Relaxed surfaces of AsSe2 (C2/m)

Miller indices refer to the conventional cell with roughly a = 13.4 Å, b = 3.8 Å, c = 8.2 Å, beta = 138.7°. A slab's termination, or an adsorbate's site, needn't be the most stable one. Unless it was free, the lattice is the bulk crystal's, which may come from another functional.

A (001) slab (6 As and 12 Se atoms), relaxed in r2SCAN+D4 with the first 6 atoms held:
18
Lattice="3.8747 0 0 1.9374 7.0054 0 0 0 27.0832" pbc="T T F"
Se 3.875 2.544 12.272
As 1.937 4.549 12.462
Se 3.875 6.442 12.464
Se 1.937 0.375 14.62
As 3.875 2.268 14.621
Se 1.937 4.273 14.811
Se 1.937 2.581 6.941
As 3.875 4.56 7.152
Se 1.937 6.469 7.172
Se 3.875 0.426 9.305
As 1.937 2.316 9.283
Se 3.875 4.326 9.491
Se 1.937 2.491 17.592
As 3.875 4.501 17.8
Se 1.937 6.391 17.778
Se 3.875 0.348 19.912
As 1.937 2.257 19.931
Se 3.875 4.237 20.142
